Relaxed structures: P4/nmm WO3(001) on Pmc21 AlGaN2(100) [wurtzite (11-20)]

1 cell of WO3(001) on 1 of AlGaN2(100), with [010] along [001]; the film is strained by +2.5% and −4.0% in the plane and +1.2% along its normal. The learned potential PET-MAD placed the film on the substrate, for up to three pairs of terminations. DFT then relaxed up to 6 Å on each side of the interface, with the rest of the substrate held and the rest of the film rigid, and the same atoms of each slab alone.

The interface (12 Al, 12 Ga, 24 N, 36 O and 12 W atoms), relaxed in r2SCAN+rVV10:
96
Lattice="5.0877 0 0 0 5.4351 0 0 0 56" pbc="T T F"
N 0.616 0.947 6.647
N 3.158 4.485 6.647
Ga 2.424 0.736 6.827
Ga 4.968 4.695 6.827
Al 0.004 1.836 8.155
N 3.204 1.845 8.18
N 0.656 3.588 8.181
Al 2.545 3.597 8.154
Ga 2.541 0.906 9.78
N 0.579 0.953 9.757
N 3.122 4.481 9.756
Ga 5.083 4.528 9.781
N 3.194 1.85 11.33
Al 5.086 1.818 11.332
N 0.649 3.585 11.33
Al 2.541 3.617 11.331
N 0.58 0.944 12.899
Ga 2.542 0.915 12.899
N 3.124 4.491 12.899
Ga 5.086 4.52 12.899
Al 0 1.816 14.47
N 3.199 1.854 14.47
N 0.655 3.581 14.47
Al 2.544 3.619 14.47
N 0.58 0.944 16.041
Ga 2.542 0.915 16.041
N 3.124 4.491 16.041
Ga 5.086 4.52 16.041
Al 0 1.816 17.611
N 3.199 1.854 17.611
N 0.655 3.581 17.611
Al 2.544 3.619 17.611
N 0.59 0.936 19.169
Ga 2.548 0.914 19.189
N 3.13 4.495 19.174
Ga 5.087 4.518 19.187
Al 0.008 1.817 20.726
N 3.204 1.85 20.751
N 0.656 3.588 20.753
Al 2.552 3.623 20.753
N 0.608 0.933 22.305
N 3.145 4.51 22.308
Ga 2.564 0.921 22.378
Ga 0.01 4.533 22.367
Al 5.001 1.983 23.654
Al 2.535 3.575 23.829
N 3.233 1.886 23.871
N 0.718 3.57 23.864
O 3.176 4.546 25.267
O 4.607 0.718 27.01
W 3.404 4.71 26.987
O 4.734 3.383 27.186
O 2.023 0.557 27.289
O 2.171 3.224 27.348
W 0.849 1.983 27.628
O 3.428 4.712 29.192
O 0.723 1.931 29.341
W 3.386 4.696 30.953
O 2.005 0.515 31.249
O 4.551 0.702 31.243
O 2.192 3.238 31.246
O 4.734 3.417 31.251
W 0.833 1.973 31.531
O 3.374 4.687 33.184
O 0.83 1.968 33.277
W 3.376 4.691 34.93
O 2.005 0.515 35.216
O 4.551 0.702 35.211
O 2.192 3.238 35.213
O 4.734 3.417 35.218
W 0.833 1.973 35.498
O 0.83 1.968 37.244
O 3.374 4.687 37.152
W 3.376 4.691 38.898
O 2.005 0.515 39.184
O 4.551 0.702 39.178
O 2.192 3.238 39.18
O 4.734 3.417 39.185
W 0.833 1.973 39.465
O 3.374 4.687 41.119
O 0.83 1.968 41.211
W 3.376 4.691 42.865
O 4.551 0.702 43.145
O 2.192 3.238 43.148
O 2.005 0.515 43.151
O 4.734 3.417 43.152
W 0.833 1.973 43.432
O 0.83 1.972 45.178
O 3.372 4.685 45.157
W 3.38 4.689 46.869
O 2.006 0.457 47.315
O 4.518 0.699 47.271
O 2.224 3.238 47.284
O 4.733 3.471 47.313
W 0.839 1.969 47.588
O 0.825 1.969 49.27

The strained slab of P4/nmm WO3(001) alone (36 O and 12 W atoms), relaxed in r2SCAN+rVV10:
48
Lattice="5.0877 0 0 0 5.4351 0 0 0 38.4" pbc="T T F"
O 3.376 4.68 7.186
W 3.396 4.684 8.869
O 4.559 0.764 9.139
O 1.979 0.507 9.193
O 2.207 3.165 9.159
O 4.785 3.413 9.173
W 0.85 1.962 9.598
O 3.392 4.682 11.212
O 0.837 1.964 11.321
W 3.393 4.686 12.951
O 2.02 0.51 13.257
O 4.566 0.697 13.252
O 2.207 3.232 13.254
O 4.749 3.411 13.259
W 0.848 1.967 13.539
O 3.389 4.682 15.193
O 0.845 1.963 15.285
W 3.392 4.686 16.939
O 2.02 0.51 17.225
O 4.566 0.697 17.219
O 2.207 3.232 17.221
O 4.749 3.411 17.226
W 0.848 1.967 17.506
O 3.389 4.682 19.16
O 0.845 1.963 19.253
W 3.392 4.686 20.906
O 2.02 0.51 21.192
O 4.566 0.697 21.186
O 2.207 3.232 21.189
O 4.749 3.411 21.194
W 0.848 1.967 21.474
O 3.389 4.682 23.127
O 0.845 1.963 23.22
W 3.392 4.686 24.874
O 2.02 0.51 25.159
O 4.566 0.697 25.154
O 2.207 3.232 25.156
O 4.749 3.411 25.161
W 0.848 1.967 25.441
O 0.845 1.967 27.186
O 3.387 4.679 27.165
W 3.395 4.684 28.877
O 2.021 0.452 29.324
O 4.533 0.694 29.279
O 2.24 3.232 29.292
O 4.748 3.466 29.321
W 0.854 1.964 29.596
O 0.841 1.964 31.279

The interface (12 Al, 12 Ga, 24 N, 36 O and 12 W atoms), relaxed in r2SCAN+rVV10:
96
Lattice="5.0877 0 0 0 5.4351 0 0 0 56" pbc="T T F"
N 3.234 1.844 6.533
N 0.689 3.591 6.534
Al 4.994 1.993 6.745
Al 2.449 3.441 6.749
Ga 2.554 0.9 8.05
N 0.597 0.937 8.102
Ga 0.01 4.534 8.051
N 3.14 4.497 8.103
Al 0.003 1.819 9.692
N 3.195 1.841 9.668
N 0.65 3.593 9.668
Al 2.546 3.615 9.693
N 0.588 0.94 11.245
Ga 2.547 0.913 11.242
Ga 0.003 4.521 11.242
N 3.132 4.494 11.246
Al 0 1.816 12.81
N 3.199 1.854 12.81
N 0.655 3.581 12.81
Al 2.544 3.619 12.81
N 0.58 0.944 14.381
Ga 2.542 0.915 14.381
N 3.124 4.491 14.381
Ga 5.086 4.52 14.381
Al 0 1.816 15.952
N 3.199 1.854 15.952
N 0.655 3.581 15.952
Al 2.544 3.619 15.952
N 0.58 0.944 17.523
Ga 2.542 0.915 17.523
N 3.124 4.491 17.523
Ga 5.086 4.52 17.523
N 3.196 1.847 19.091
Al 5.086 1.815 19.096
N 0.654 3.582 19.089
Al 2.546 3.616 19.097
Ga 5.083 4.524 20.645
N 0.583 0.943 20.661
Ga 2.544 0.913 20.668
N 3.125 4.488 20.66
N 3.209 1.855 22.237
N 0.669 3.575 22.235
Al 0.004 1.824 22.262
Al 2.556 3.612 22.27
Ga 4.975 4.67 23.591
Ga 2.502 0.835 23.724
N 0.642 0.908 23.749
N 3.159 4.516 23.763
O 3.182 1.8 25.304
W 3.355 1.889 27.022
O 4.56 3.34 27.12
O 4.69 0.567 27.237
O 2.121 0.413 27.348
O 1.977 3.179 27.346
W 0.803 4.599 27.687
O 3.368 1.882 29.263
O 0.705 4.573 29.404
W 3.335 1.875 31.018
O 2.144 0.419 31.314
O 4.685 0.598 31.319
O 1.957 3.132 31.317
O 4.503 3.319 31.311
W 0.785 4.589 31.599
O 3.326 1.869 33.252
O 0.782 4.585 33.345
W 3.328 1.873 34.998
O 2.144 0.419 35.281
O 4.685 0.598 35.286
O 1.957 3.132 35.284
O 4.503 3.319 35.279
W 0.785 4.589 35.566
O 3.326 1.869 37.219
O 0.782 4.585 37.312
W 3.328 1.873 38.966
O 2.144 0.419 39.248
O 4.503 3.319 39.246
O 4.685 0.598 39.253
O 1.957 3.132 39.251
W 0.785 4.589 39.533
O 3.326 1.869 41.187
O 0.782 4.585 41.279
W 3.328 1.873 42.933
O 2.144 0.419 43.216
O 4.685 0.598 43.221
O 1.957 3.132 43.219
O 4.503 3.319 43.213
W 0.785 4.589 43.501
O 3.324 1.866 45.225
O 0.782 4.589 45.245
W 3.332 1.871 46.937
O 4.47 3.316 47.339
O 2.176 0.419 47.352
O 4.685 0.653 47.381
O 1.957 3.074 47.383
W 0.791 4.586 47.656
O 0.777 4.586 49.338
